Relaxed structures from a DFT study of perovskite SrTiO3 with 1 Al for Ti and 1 Ta for Ti in 8 formula units; lowest arrangement found, stress-free

They can include metastable forms, forms that only their symmetry keeps from distorting, and reference structures, such as a clean host or a free molecule. Many lattices were held, and may come from another functional. Learned potentials proposed many of the starting structures, and made any amorphous part.

A crystal, started in the perovskite structure (AlSr8TaTi6O24), loosely relaxed in PBEsol with the lattice free:
{"group": "R3", "cell": {"a": 11.011, "c": 13.453}, "sites": [["Al", "3a", 0, 0, 0.7497], ["O", "9b", 0.0053, 0.2383, 0.4921], ["O", "9b", 0.0075, 0.268, 0.9922], ["O", "9b", 0.0572, 0.1661, 0.1641], ["O", "9b", 0.0739, 0.6745, 0.172], ["O", "9b", 0.0795, 0.9136, 0.6664], ["O", "9b", 0.0999, 0.6723, 0.6721], ["O", "9b", 0.1661, 0.0794, 0.8322], ["O", "9b", 0.1668, 0.1091, 0.3326], ["Sr", "3a", 0, 0, 0.5073], ["Sr", "3a", 0, 0, 0.9936], ["Sr", "9b", 0.0137, 0.5076, 0.4984], ["Sr", "9b", 0.1734, 0.8265, 0.3363], ["Ta", "3a", 0, 0, 0.2496], ["Ti", "9b", 0.1669, 0.3349, 0.5848], ["Ti", "9b", 0.1673, 0.3348, 0.0848]]}

A crystal, started in the perovskite structure (AlSr8TaTi6O24), loosely relaxed in PBEsol with the lattice free:
{"group": "C2", "cell": {"a": 11.045, "b": 11.025, "c": 7.743, "beta": 90.01}, "sites": [["Al", "2b", 0, 0.7493, 0.5], ["O", "4c", 0.0047, 0.7498, 0.7486], ["O", "4c", 0.0309, 0.2534, 0.7506], ["O", "4c", 0.1232, 0.1274, 0.0296], ["O", "4c", 0.1241, 0.1249, 0.4683], ["O", "4c", 0.1247, 0.8762, 0.005], ["O", "4c", 0.125, 0.376, 0.4683], ["O", "4c", 0.1251, 0.3778, 0.0304], ["O", "4c", 0.1251, 0.8748, 0.495], ["O", "4c", 0.1253, 0.6249, 0.4948], ["O", "4c", 0.1259, 0.6263, 0.0056], ["O", "4c", 0.2313, 0.0134, 0.7499], ["O", "4c", 0.2341, 0.4894, 0.7504], ["Sr", "4c", 0.0006, 0.507, 0.75], ["Sr", "4c", 0.0007, 0.9898, 0.2495], ["Sr", "4c", 0.2381, 0.7486, 0.2505], ["Sr", "4c", 0.2399, 0.7476, 0.7503], ["Ta", "2b", 0, 0.2498, 0.5], ["Ti", "2a", 0, 0.2425, 0], ["Ti", "2a", 0, 0.7484, 0], ["Ti", "4c", 0.2468, 0.4952, 0.0012], ["Ti", "4c", 0.2498, 0.9993, 0.5008]]}

A crystal, started in the perovskite structure (AlSr8TaTi6O24), relaxed in PBEsol with the lattice free:
{"group": "Pm", "cell": {"a": 7.767, "b": 7.809, "c": 7.767, "beta": 90.02}, "sites": [["Al", "1b", 0.25, 0.5, 0.2515], ["O", "1a", 0.2072, 0, 0.5034], ["O", "1a", 0.2873, 0, 0.0017], ["O", "1a", 0.4955, 0, 0.7163], ["O", "1a", 0.4995, 0, 0.2942], ["O", "1a", 0.7095, 0, 0.0062], ["O", "1a", 0.7853, 0, 0.505], ["O", "1a", 0.9968, 0, 0.7918], ["O", "1a", 0.9977, 0, 0.2141], ["O", "1b", 0.0004, 0.5, 0.2608], ["O", "1b", 0.2407, 0.5, 0.0025], ["O", "1b", 0.2584, 0.5, 0.501], ["O", "1b", 0.4989, 0.5, 0.2431], ["O", "1b", 0.4995, 0.5, 0.7611], ["O", "1b", 0.7404, 0.5, 0.5036], ["O", "1b", 0.7588, 0.5, 0.002], ["O", "1b", 0.9979, 0.5, 0.7427], ["O", "2c", 0.2471, 0.2484, 0.7519], ["O", "2c", 0.2493, 0.2527, 0.2523], ["O", "2c", 0.7474, 0.2502, 0.7545], ["O", "2c", 0.749, 0.2483, 0.2544], ["Sr", "2c", 0.0008, 0.2608, 0.9997], ["Sr", "2c", 0.5011, 0.2609, 0.9998], ["Sr", "2c", 0.5021, 0.2608, 0.5018], ["Sr", "2c", 0.9995, 0.261, 0.5006], ["Ta", "1a", 0.2498, 0, 0.252], ["Ti", "1a", 0.2567, 0, 0.7499], ["Ti", "1a", 0.7484, 0, 0.2442], ["Ti", "1a", 0.7586, 0, 0.7458], ["Ti", "1b", 0.2505, 0.5, 0.751], ["Ti", "1b", 0.7499, 0.5, 0.2505], ["Ti", "1b", 0.7506, 0.5, 0.7509]]}

A crystal, started in the perovskite structure (AlSr8TaTi6O24), relaxed in r2SCAN+rVV10 with the lattice free:
{"group": "Pm", "cell": {"a": 7.778, "b": 7.812, "c": 7.779, "beta": 90.02}, "sites": [["Al", "1b", 0.2499, 0.5, 0.2516], ["O", "1a", 0.2122, 0, 0.5031], ["O", "1a", 0.283, 0, 0.0017], ["O", "1a", 0.4959, 0, 0.7202], ["O", "1a", 0.4995, 0, 0.2893], ["O", "1a", 0.7142, 0, 0.0057], ["O", "1a", 0.7813, 0, 0.5044], ["O", "1a", 0.9973, 0, 0.7872], ["O", "1a", 0.998, 0, 0.2183], ["O", "1b", 0.0008, 0.5, 0.2583], ["O", "1b", 0.2432, 0.5, 0.003], ["O", "1b", 0.2558, 0.5, 0.5006], ["O", "1b", 0.4984, 0.5, 0.2456], ["O", "1b", 0.4996, 0.5, 0.7585], ["O", "1b", 0.7429, 0.5, 0.5034], ["O", "1b", 0.7561, 0.5, 0.0019], ["O", "1b", 0.998, 0.5, 0.7453], ["O", "2c", 0.2476, 0.2485, 0.7518], ["O", "2c", 0.2494, 0.2527, 0.2522], ["O", "2c", 0.7479, 0.2502, 0.7539], ["O", "2c", 0.7492, 0.2485, 0.2537], ["Sr", "2c", 0.0006, 0.2604, 0.0003], ["Sr", "2c", 0.5007, 0.2605, 0.0003], ["Sr", "2c", 0.5015, 0.2604, 0.5018], ["Sr", "2c", 0.9995, 0.2606, 0.5009], ["Ta", "1a", 0.2497, 0, 0.252], ["Ti", "1a", 0.2558, 0, 0.7504], ["Ti", "1a", 0.7486, 0, 0.2453], ["Ti", "1a", 0.7572, 0, 0.7465], ["Ti", "1b", 0.2502, 0.5, 0.7512], ["Ti", "1b", 0.7498, 0.5, 0.2509], ["Ti", "1b", 0.7504, 0.5, 0.7512]]}

A crystal, started in the perovskite structure (AlSr8TaTi6O24), relaxed in LDA with the lattice free:
{"group": "Pm", "cell": {"a": 7.688, "b": 7.749, "c": 7.688, "beta": 90.01}, "sites": [["Al", "1b", 0.2499, 0.5, 0.2516], ["O", "1a", 0.2047, 0, 0.5036], ["O", "1a", 0.2914, 0, 0.001], ["O", "1a", 0.4971, 0, 0.7129], ["O", "1a", 0.5003, 0, 0.2967], ["O", "1a", 0.7078, 0, 0.0045], ["O", "1a", 0.7885, 0, 0.5034], ["O", "1a", 0.9977, 0, 0.2099], ["O", "1a", 0.9983, 0, 0.7936], ["O", "1b", 0.0006, 0.5, 0.2619], ["O", "1b", 0.2396, 0.5, 0.0028], ["O", "1b", 0.2597, 0.5, 0.5008], ["O", "1b", 0.4986, 0.5, 0.2418], ["O", "1b", 0.4999, 0.5, 0.7623], ["O", "1b", 0.7392, 0.5, 0.5032], ["O", "1b", 0.7601, 0.5, 0.0015], ["O", "1b", 0.9983, 0.5, 0.7413], ["O", "2c", 0.248, 0.2484, 0.7518], ["O", "2c", 0.2495, 0.2532, 0.2521], ["O", "2c", 0.7482, 0.2501, 0.7535], ["O", "2c", 0.7492, 0.2484, 0.2534], ["Sr", "2c", 0.501, 0.261, 0.0002], ["Sr", "2c", 0.5014, 0.261, 0.5025], ["Sr", "2c", 0.9988, 0.2611, 0.5015], ["Sr", "2c", 0.9999, 0.261, 0.0001], ["Ta", "1a", 0.2497, 0, 0.2521], ["Ti", "1a", 0.2539, 0, 0.7507], ["Ti", "1a", 0.7486, 0, 0.2471], ["Ti", "1a", 0.7552, 0, 0.7481], ["Ti", "1b", 0.2499, 0.5, 0.7514], ["Ti", "1b", 0.7497, 0.5, 0.2513], ["Ti", "1b", 0.75, 0.5, 0.7515]]}
